Relaxed surfaces of ZnAlSbTe (Pmn21)

Miller indices refer to the conventional cell with roughly a = 4.3 Å, b = 8.6 Å, c = 6.1 Å. A slab's termination, or an adsorbate's site, needn't be the most stable one. Unless it was free, the lattice is the bulk crystal's, which may come from another functional.

A (010) slab (4 Al, 4 Sb, 4 Te and 4 Zn atoms), relaxed in r2SCAN+rVV10:
16
Lattice="4.2915 0 0 0 6.0508 0 0 0 29.3426" pbc="T T F"
Te 0 1.393 6.849
Zn 2.146 2.685 7.588
Al 0 0.114 9.171
Sb 2.146 4.64 9.24
Sb 0 1.587 11.39
Al 2.146 3.12 11.41
Zn 0 0.048 13.474
Te 2.146 4.55 13.646
Te 0 1.525 15.696
Zn 2.146 3.073 15.868
Al 0 0.095 17.933
Sb 2.146 4.612 17.952
Sb 0 1.614 20.103
Al 2.146 3.139 20.172
Zn 0 5.71 21.755
Te 2.146 4.419 22.494

A (010) slab (6 Al, 6 Sb, 6 Te and 6 Zn atoms), relaxed in r2SCAN+rVV10 with the first 8 atoms held:
24
Lattice="4.2915 0 0 0 6.0508 0 0 0 37.9181" pbc="T T F"
Te 0 1.461 15.715
Zn 2.146 3 15.819
Al 0 0.025 17.924
Sb 2.146 4.578 17.867
Al 2.146 3.051 19.994
Sb 0 1.552 20.051
Zn 0 6.026 22.099
Te 2.146 4.486 22.203
Te 0 1.333 6.836
Zn 2.146 2.62 7.577
Al 0 0.056 9.161
Sb 2.146 4.581 9.22
Sb 0 1.526 11.383
Al 2.146 3.059 11.387
Zn 0 6.049 13.479
Te 2.146 4.493 13.618
Te 0 1.468 24.3
Zn 2.146 3.023 24.439
Al 0 0.034 26.532
Sb 2.146 4.551 26.535
Sb 0 1.556 28.698
Al 2.146 3.081 28.757
Zn 0 5.645 30.341
Te 2.146 4.359 31.082
